Relaxed point defects in Lu2Si2O7 (P21/c)

Each is one defect in a periodic cell, named by the atoms that it adds and removes. Nearby atoms may have rearranged, and its site needn't be the most stable one. Unless it was free, the lattice is the bulk crystal's, which may come from another functional.

F in place of one O atom (FLu16O55Si16, charge +1), loosely relaxed in r2SCAN:
88
Lattice="-8.8127 0 -5.4532 0 -10.6295 0 -1.1883 0 10.9193" pbc="T T T"
O -7.169 -3.133 -4.129
Si -6.001 -4.09 -3.553
O -8.068 -10.072 -3.405
Lu -8.536 -1.591 -3.25
O -8.529 -7.255 -2.945
O -6.751 -5.298 -2.736
O -5.001 -3.368 -2.507
Lu -4.944 -9.053 -2.215
Si -7.398 -6.58 -2.057
O -5.433 -0.549 -2.027
O -2.764 -2.193 -1.394
O -7.474 -2.144 -1.398
O -6.333 -7.491 -1.308
F -8.294 -5.856 -0.794
Si -6.319 -1.167 -0.8
Si -1.616 -1.217 -0.791
O -3.633 -5.825 -0.739
Lu -4.164 -3.687 -0.495
Lu -8.853 -3.602 -0.497
O -4.089 -8.68 -0.223
O -8.816 -8.577 -0.196
O -7.074 -10.566 -0.05
O -2.349 -0.007 0.003
O -0.603 -1.965 0.227
O -5.33 -1.929 0.237
Lu -5.213 -6.927 0.528
Lu -0.595 -6.926 0.486
O -5.798 -4.796 0.679
O -1.043 -4.776 0.709
Si -7.803 -9.383 0.8
Si -3.089 -9.438 0.81
O -7.767 -3.126 1.336
O -3.071 -3.139 1.334
O -1.939 -8.463 1.417
O -6.635 -8.428 1.4
Si -6.627 -4.122 1.928
Si -1.908 -4.104 1.927
O -8.665 -10.077 2.011
O -3.964 -10.095 2.029
Lu -4.455 -1.607 2.23
Lu -9.13 -1.596 2.251
O -9.119 -7.29 2.528
O -4.393 -7.26 2.524
O -7.387 -5.318 2.719
O -2.641 -5.309 2.736
O -5.601 -3.386 2.943
O -0.888 -3.358 2.951
Lu -5.574 -9.021 3.236
Lu -0.876 -9.03 3.255
O -1.341 -0.537 3.435
Si -8.106 -6.523 3.54
Si -3.381 -6.507 3.54
O -6.05 -0.534 3.456
O -6.943 -7.487 4.137
O -2.225 -7.478 4.141
O -8.068 -2.158 4.08
O -3.358 -2.177 4.057
Si -6.907 -1.196 4.686
Si -2.215 -1.196 4.651
O -8.97 -5.861 4.765
O -4.226 -5.854 4.781
Lu -4.736 -3.707 4.943
Lu -9.434 -3.712 4.955
O -4.705 -8.681 5.24
O -9.401 -8.678 5.259
O -7.634 -10.621 5.503
O -2.949 -10.626 5.455
O -5.894 -1.965 5.695
O -1.197 -1.938 5.685
Lu -5.861 -6.925 5.959
Lu -1.31 -6.982 6.065
O -1.559 -4.792 6.136
O -6.343 -4.78 6.153
Si -3.718 -9.453 6.264
Si -8.39 -9.417 6.289
O -3.629 -3.181 6.773
O -2.576 -8.489 6.907
O -7.26 -8.418 6.903
Si -2.46 -4.141 7.359
O -4.575 -10.121 7.478
Lu -5.012 -1.638 7.681
O -5.004 -7.276 7.962
O -3.167 -5.407 8.1
O -1.476 -3.382 8.4
Lu -1.449 -9.05 8.737
O -1.941 -0.558 8.899
Si -3.973 -6.528 8.965
O -2.842 -7.514 9.591

F in place of one O atom (FLu16O55Si16, charge -1), loosely relaxed in r2SCAN:
88
Lattice="-8.8127 0 -5.4532 0 -10.6295 0 -1.1883 0 10.9193" pbc="T T T"
O -7.196 -3.252 -4.103
O -8.05 -10.114 -3.417
O -6.323 -5.747 -3.371
Lu -8.543 -1.636 -3.2
O -8.479 -7.214 -2.975
O -5.022 -3.47 -2.552
Lu -5.016 -8.989 -2.204
Si -7.386 -6.247 -2.129
O -5.484 -0.538 -2.026
O -6.378 -7.383 -1.362
O -7.47 -2.191 -1.378
O -2.795 -2.173 -1.388
Si -6.347 -1.183 -0.793
Si -1.635 -1.207 -0.784
O -3.674 -5.832 -0.736
Lu -8.718 -3.885 -0.536
Lu -4.182 -3.706 -0.5
O -4.124 -8.651 -0.198
O -8.846 -8.621 -0.151
O -7.103 -10.593 -0.026
O -2.365 -10.611 0.004
O -0.621 -1.96 0.241
O -5.321 -1.919 0.224
Lu -5.364 -6.903 0.492
Lu -0.564 -6.911 0.523
F -8.237 -5.844 0.475
O -1.076 -4.773 0.726
Si -7.827 -9.41 0.833
Si -3.099 -9.398 0.818
O -5.699 -4.759 0.792
O -7.753 -3.159 1.341
O -3.072 -3.113 1.316
O -6.653 -8.471 1.44
O -1.931 -8.45 1.425
Si -1.932 -4.087 1.945
O -8.687 -10.111 2.038
O -3.961 -10.066 2.039
Si -6.607 -4.107 1.992
Lu -9.148 -1.643 2.193
Lu -4.441 -1.569 2.212
O -4.392 -7.264 2.506
O -9.126 -7.289 2.601
O -2.72 -5.246 2.771
O -7.311 -5.266 2.886
O -5.588 -3.3 2.967
O -0.933 -3.339 2.979
Lu -5.554 -8.988 3.283
Lu -0.775 -8.938 3.257
O -6.075 -0.51 3.407
Si -3.399 -6.508 3.546
O -1.271 -0.472 3.47
Si -8.096 -6.507 3.579
O -3.315 -2.083 4.015
O -2.198 -7.432 4.138
O -8.061 -2.205 4.05
O -6.951 -7.49 4.178
Si -6.906 -1.216 4.632
Si -2.142 -1.17 4.667
O -4.258 -5.882 4.783
O -8.982 -5.846 4.79
Lu -4.583 -3.687 4.879
Lu -9.455 -3.709 4.951
O -9.41 -8.689 5.271
O -4.704 -8.673 5.28
O -7.708 -0.049 5.431
O -2.904 -10.628 5.513
O -1.147 -1.993 5.649
O -5.853 -1.908 5.649
O -6.232 -4.596 5.904
Lu -5.947 -6.838 6.034
O -1.752 -4.761 6.038
Lu -1.276 -6.95 6.097
Si -8.387 -9.463 6.266
Si -3.714 -9.451 6.299
O -7.203 -8.537 6.844
O -3.666 -3.115 6.813
O -2.57 -8.489 6.942
Si -7.111 -4.182 7.211
Si -2.516 -4.126 7.34
O -4.581 -10.129 7.51
Lu -5.079 -1.63 7.677
O -4.976 -7.306 7.968
O -3.215 -5.377 8.123
O -1.482 -3.419 8.372
Lu -1.464 -9.054 8.75
O -1.939 -0.573 8.911
Si -3.986 -6.531 8.988
O -2.842 -7.496 9.618

F in place of one O atom (FLu16O55Si16, atomic moments summing to 0.5 μB), loosely relaxed in r2SCAN:
88
Lattice="-8.8127 0 -5.4532 0 -10.6295 0 -1.1883 0 10.9193" pbc="T T T"
O -7.198 -3.256 -4.087
O -8.066 -10.094 -3.407
O -6.321 -5.721 -3.321
Lu -8.531 -1.62 -3.211
O -8.508 -7.184 -2.925
O -5.014 -3.472 -2.55
Lu -4.956 -9.037 -2.201
Si -7.282 -6.424 -2.18
O -5.476 -0.556 -2.029
O -7.481 -2.181 -1.369
O -2.785 -2.174 -1.385
O -6.341 -7.445 -1.336
Si -6.342 -1.184 -0.788
Si -1.63 -1.208 -0.773
O -3.671 -5.841 -0.716
Lu -8.836 -3.731 -0.48
Lu -4.166 -3.702 -0.499
O -4.106 -8.661 -0.193
O -8.845 -8.624 -0.156
O -7.083 -10.583 -0.025
O -2.365 -10.626 0.025
F -8.308 -5.849 0.009
O -0.616 -1.964 0.25
O -5.324 -1.93 0.228
Lu -5.302 -6.912 0.528
Lu -0.573 -6.916 0.51
O -5.741 -4.762 0.732
O -1.071 -4.783 0.731
Si -7.817 -9.402 0.829
Si -3.09 -9.41 0.832
O -7.771 -3.138 1.347
O -3.069 -3.119 1.325
O -6.648 -8.452 1.433
O -1.925 -8.45 1.43
Si -1.928 -4.094 1.946
O -8.672 -10.1 2.042
Si -6.614 -4.106 1.956
O -3.956 -10.067 2.056
Lu -9.146 -1.615 2.245
Lu -4.45 -1.575 2.215
O -4.392 -7.258 2.521
O -9.122 -7.28 2.56
O -7.349 -5.302 2.77
O -2.707 -5.248 2.788
O -0.907 -3.359 2.975
O -5.594 -3.331 2.95
Lu -5.565 -8.996 3.281
Lu -0.81 -8.973 3.271
O -6.07 -0.518 3.429
O -1.276 -0.495 3.467
Si -8.099 -6.508 3.555
Si -3.394 -6.508 3.558
O -3.318 -2.1 4.02
O -2.206 -7.451 4.139
O -8.064 -2.191 4.079
O -6.949 -7.476 4.169
Si -6.902 -1.212 4.659
Si -2.168 -1.16 4.665
O -4.239 -5.881 4.804
O -8.977 -5.845 4.77
Lu -4.598 -3.693 4.876
Lu -9.457 -3.712 4.959
O -9.396 -8.678 5.274
O -4.722 -8.661 5.285
O -2.922 -10.6 5.474
O -7.675 -0.037 5.479
O -1.18 -1.957 5.683
O -5.857 -1.934 5.664
O -6.25 -4.618 5.899
Lu -5.93 -6.849 6.023
Lu -1.294 -6.946 6.078
O -1.72 -4.753 6.106
Si -8.385 -9.45 6.284
Si -3.718 -9.439 6.29
O -3.669 -3.123 6.808
O -7.228 -8.499 6.892
O -2.574 -8.484 6.937
Si -7.098 -4.16 7.206
Si -2.524 -4.114 7.379
O -4.57 -10.134 7.502
Lu -5.062 -1.637 7.684
O -4.979 -7.301 7.976
O -3.225 -5.36 8.157
O -1.497 -3.386 8.403
Lu -1.452 -9.046 8.744
O -1.937 -0.556 8.928
Si -3.989 -6.53 8.998
O -2.839 -7.496 9.617
